Relaxed structures from a DFT study of SiClOC(CH3)(CHC(CH3)(O)) adsorbed on Si-terminated MnP-type RhSi(011) (axes b < a < c)

They can include metastable forms and reference structures, such as a clean host or a free molecule. Learned potentials proposed many of the starting structures, and made any amorphous part.

A slab (C5ClH7O2Rh48Si49), relaxed in rev-vdW-DF2 with the first 48 atoms held:
112
Lattice="13.2151 0 0 -5.5688 11.9845 0 0 0 25" pbc="T T F"
Si 12.645 1.027 6
Si 5.431 1.414 6
Si 7.949 4.023 6
Si 0.735 4.41 6
Si 3.253 7.019 6
Si 9.255 7.406 6
Si -1.443 10.016 6
Si 4.559 10.403 6
Rh 10.353 0.718 6.726
Rh 1.421 2.201 6.726
Rh 5.657 3.714 6.726
Rh 9.94 5.197 6.726
Rh 0.961 6.71 6.726
Rh 5.244 8.194 6.726
Rh -3.735 9.707 6.726
Rh 0.548 11.19 6.726
Rh 3.475 0.243 6.992
Rh 7.711 1.756 6.992
Rh -1.221 3.239 6.992
Rh 3.015 4.752 6.992
Rh 7.298 6.235 6.992
Rh -1.681 7.748 6.992
Rh 2.602 9.231 6.992
Rh 6.838 10.744 6.992
Si 3.701 2.543 7.718
Si 9.702 2.93 7.718
Si -0.995 5.539 7.718
Si 5.006 5.926 7.718
Si 7.524 8.535 7.718
Si 0.31 8.922 7.718
Si 2.828 11.531 7.718
Si -4.386 11.918 7.718
Si 0.161 2.173 8.795
Si 6.162 2.559 8.795
Si 8.68 5.169 8.795
Si 1.466 5.556 8.795
Si 3.984 8.165 8.795
Si -3.23 8.552 8.795
Si -0.712 11.161 8.795
Si 5.289 11.548 8.795
Rh 6.848 0.35 9.521
Rh 11.084 1.863 9.521
Rh 2.152 3.346 9.521
Rh 6.388 4.859 9.521
Rh -2.544 6.343 9.521
Rh 1.692 7.856 9.521
Rh 5.975 9.339 9.521
Rh -3.004 10.852 9.521
Rh 4.223 1.395 9.734
Rh -0.469 4.394 9.732
Rh 3.736 5.911 9.715
Rh 8.038 7.384 9.728
Rh -0.951 8.912 9.732
Rh 3.357 10.387 9.732
Rh 7.564 11.907 9.728
Rh 8.46 2.941 9.774
Si 9.123 0.705 10.489
Si 1.924 1.083 10.49
Si 4.421 3.714 10.477
Si 10.464 4.085 10.456
Si -0.263 6.703 10.485
Si 5.732 7.097 10.451
Si 8.235 9.7 10.486
Si 1.064 10.068 10.474
Si 9.467 6.468 11.592
Si 5.601 0.443 11.665
Si 11.695 0.775 11.671
Si 0.901 3.449 11.672
Si 6.942 3.763 11.652
Si 2.305 6.761 11.66
Si 4.788 9.403 11.715
Si -2.393 9.786 11.673
Rh -1.434 3.172 12.246
Rh 3.01 4.547 12.233
Rh 7.182 6.118 12.236
Rh 2.454 9.136 12.24
Rh 3.294 0.16 12.274
Rh 7.697 1.564 12.272
Rh -1.679 7.573 12.263
Rh 6.838 10.554 12.262
Rh 4.533 7.096 12.426
Rh 0.697 1.171 12.504
Rh 5.002 2.614 12.452
Rh 0.31 5.63 12.509
Rh 8.826 8.605 12.473
Rh -0.156 10.136 12.489
Rh 4.139 11.606 12.502
Rh 9.162 4.156 12.612
Si -1.991 5.338 13.03
Si 0.555 7.934 13.045
Si 1.836 11.313 13.031
Si 9.913 1.926 13.075
Si 2.701 2.348 13.064
Si -4.179 10.918 13.059
Si 5.218 4.924 13.256
Si 6.537 8.276 13.256
Si 8.102 5.558 14.282
O 6.34 8.161 14.936
H 4.056 9.507 15.126
C 5.574 5.098 15.177
Cl 9.513 6.584 15.45
C 5.134 7.675 15.41
O 6.988 5.235 15.454
C 4.81 6.356 15.503
H 5.609 3 15.701
H 3.997 3.754 15.824
H 3.81 6.166 15.901
C 4.248 8.767 15.921
C 5.072 3.914 15.994
H 3.288 8.379 16.287
H 4.76 9.298 16.741
H 5.237 4.098 17.068

A slab (C5ClH7O2Rh48Si49), relaxed in rev-vdW-DF2 with the first 48 atoms held:
112
Lattice="13.2151 0 0 -5.5688 11.9845 0 0 0 25" pbc="T T F"
Si 12.645 1.027 6
Si 5.431 1.414 6
Si 7.949 4.023 6
Si 0.735 4.41 6
Si 3.253 7.019 6
Si 9.255 7.406 6
Si -1.443 10.016 6
Si 4.559 10.403 6
Rh 10.353 0.718 6.726
Rh 1.421 2.201 6.726
Rh 5.657 3.714 6.726
Rh 9.94 5.197 6.726
Rh 0.961 6.71 6.726
Rh 5.244 8.194 6.726
Rh -3.735 9.707 6.726
Rh 0.548 11.19 6.726
Rh 3.475 0.243 6.992
Rh 7.711 1.756 6.992
Rh -1.221 3.239 6.992
Rh 3.015 4.752 6.992
Rh 7.298 6.235 6.992
Rh -1.681 7.748 6.992
Rh 2.602 9.231 6.992
Rh 6.838 10.744 6.992
Si 3.701 2.543 7.718
Si 9.702 2.93 7.718
Si -0.995 5.539 7.718
Si 5.006 5.926 7.718
Si 7.524 8.535 7.718
Si 0.31 8.922 7.718
Si 2.828 11.531 7.718
Si -4.386 11.918 7.718
Si 0.161 2.173 8.795
Si 6.162 2.559 8.795
Si 8.68 5.169 8.795
Si 1.466 5.556 8.795
Si 3.984 8.165 8.795
Si -3.23 8.552 8.795
Si -0.712 11.161 8.795
Si 5.289 11.548 8.795
Rh 6.848 0.35 9.521
Rh 11.084 1.863 9.521
Rh 2.152 3.346 9.521
Rh 6.388 4.859 9.521
Rh -2.544 6.343 9.521
Rh 1.692 7.856 9.521
Rh 5.975 9.339 9.521
Rh -3.004 10.852 9.521
Rh 4.223 1.39 9.705
Rh 8.443 2.922 9.733
Rh 8.049 7.385 9.734
Rh -0.952 8.917 9.731
Rh 3.349 10.381 9.735
Rh 7.567 11.919 9.741
Rh -0.46 4.419 9.773
Rh 3.746 5.901 9.754
Si -0.267 6.722 10.448
Si 9.116 0.708 10.469
Si 1.933 1.084 10.478
Si 4.439 3.683 10.454
Si 10.448 4.078 10.49
Si 5.762 7.074 10.48
Si 8.268 9.695 10.504
Si 1.054 10.073 10.482
Si 0.926 3.359 11.644
Si 2.314 6.79 11.621
Si 5.59 0.451 11.651
Si 11.671 0.751 11.654
Si 7.001 3.785 11.661
Si 9.439 6.451 11.675
Si 4.748 9.433 11.665
Si -2.416 9.774 11.707
Rh 3.293 0.149 12.177
Rh 7.689 1.574 12.245
Rh -1.65 7.531 12.242
Rh 6.836 10.513 12.235
Rh -1.402 3.135 12.265
Rh 2.942 4.564 12.332
Rh 7.138 6.152 12.273
Rh 2.438 9.141 12.264
Rh 0.642 1.1 12.464
Rh 4.981 2.629 12.472
Rh 9.226 4.156 12.509
Rh 4.532 7.135 12.483
Rh 8.863 8.632 12.521
Rh -0.167 10.135 12.497
Rh 4.118 11.608 12.482
Rh 0.331 5.548 12.6
Si 9.911 1.932 13.031
Si 5.242 4.916 13.036
Si 0.546 7.926 13.031
Si 1.817 11.323 13.035
Si -1.988 5.309 13.072
Si 6.542 8.324 13.059
Si 2.726 2.23 13.229
Si -4.126 10.953 13.292
Si 1.864 4.981 14.345
H 6.302 11.015 14.92
C 0.697 1.62 14.973
C 2.036 2.336 15.036
O -4.237 11.25 14.987
C 0.401 0.281 15.117
H -0.15 2.294 15.131
O 1.758 3.715 15.406
H 11.55 0.649 15.622
C 6.701 11.806 15.576
Cl 2.331 6.543 15.65
H 3.22 0.716 15.849
C 2.99 1.766 16.077
H 3.928 2.341 16.083
H 6.811 11.373 16.585
H 2.532 1.821 17.078

A slab (C5ClH7O2Rh48Si49), relaxed in rev-vdW-DF2 with the first 48 atoms held:
112
Lattice="13.2151 0 0 -5.5688 11.9845 0 0 0 25" pbc="T T F"
Si 12.645 1.027 6
Si 5.431 1.414 6
Si 7.949 4.023 6
Si 0.735 4.41 6
Si 3.253 7.019 6
Si 9.255 7.406 6
Si -1.443 10.016 6
Si 4.559 10.403 6
Rh 10.353 0.718 6.726
Rh 1.421 2.201 6.726
Rh 5.657 3.714 6.726
Rh 9.94 5.197 6.726
Rh 0.961 6.71 6.726
Rh 5.244 8.194 6.726
Rh -3.735 9.707 6.726
Rh 0.548 11.19 6.726
Rh 3.475 0.243 6.992
Rh 7.711 1.756 6.992
Rh -1.221 3.239 6.992
Rh 3.015 4.752 6.992
Rh 7.298 6.235 6.992
Rh -1.681 7.748 6.992
Rh 2.602 9.231 6.992
Rh 6.838 10.744 6.992
Si 3.701 2.543 7.718
Si 9.702 2.93 7.718
Si -0.995 5.539 7.718
Si 5.006 5.926 7.718
Si 7.524 8.535 7.718
Si 0.31 8.922 7.718
Si 2.828 11.531 7.718
Si -4.386 11.918 7.718
Si 0.161 2.173 8.795
Si 6.162 2.559 8.795
Si 8.68 5.169 8.795
Si 1.466 5.556 8.795
Si 3.984 8.165 8.795
Si -3.23 8.552 8.795
Si -0.712 11.161 8.795
Si 5.289 11.548 8.795
Rh 6.848 0.35 9.521
Rh 11.084 1.863 9.521
Rh 2.152 3.346 9.521
Rh 6.388 4.859 9.521
Rh -2.544 6.343 9.521
Rh 1.692 7.856 9.521
Rh 5.975 9.339 9.521
Rh -3.004 10.852 9.521
Rh 4.225 1.395 9.733
Rh 8.448 2.932 9.743
Rh -0.455 4.394 9.697
Rh 3.744 5.916 9.731
Rh -0.952 8.91 9.726
Rh 3.352 10.387 9.735
Rh 7.56 11.913 9.735
Rh 8.035 7.378 9.769
Si 10.495 4.091 10.385
Si 9.124 0.71 10.522
Si 1.926 1.08 10.475
Si 4.404 3.707 10.464
Si -0.27 6.697 10.492
Si 5.738 7.08 10.481
Si 8.247 9.706 10.475
Si 1.06 10.067 10.488
Si 6.932 3.73 11.6
Si 5.625 0.441 11.674
Si 11.64 0.824 11.729
Si 0.879 3.453 11.659
Si 9.495 6.415 11.669
Si 2.303 6.777 11.683
Si 4.736 9.458 11.68
Si -2.375 9.766 11.664
Rh -1.435 3.182 12.138
Rh -1.692 7.557 12.234
Rh 3.305 0.162 12.255
Rh 7.702 1.546 12.285
Rh 2.985 4.562 12.254
Rh 2.444 9.137 12.265
Rh 6.83 10.57 12.263
Rh 9.132 4.073 12.383
Rh 7.2 6.088 12.429
Rh 0.688 1.159 12.484
Rh 4.977 2.619 12.467
Rh 0.279 5.608 12.493
Rh 4.569 7.131 12.515
Rh 8.833 8.61 12.472
Rh -0.155 10.138 12.503
Rh 4.148 11.639 12.527
Si 2.672 2.333 13.038
Si 6.542 8.339 13.042
Si -4.154 10.924 13.02
Si 5.194 4.91 13.066
Si 0.513 7.908 13.057
Si 1.84 11.321 13.076
Si 9.915 2.018 13.326
Si -2.029 5.261 13.282
Si 8.18 4.958 14.298
O 10.074 2.183 14.996
C 10.748 5.283 15.206
H 12.446 1.029 15.393
Cl 6.64 4.197 15.544
O 9.309 5.268 15.451
H -2.399 7.436 15.46
C 11.174 2.728 15.626
C -1.784 4.051 15.743
H -0.849 6.617 15.771
C -1.939 6.536 15.895
C 12.063 1.673 16.206
H -0.864 4.275 16.291
H -0.302 2.105 16.748
H 11.489 1.023 16.885
H -2.172 6.495 16.971
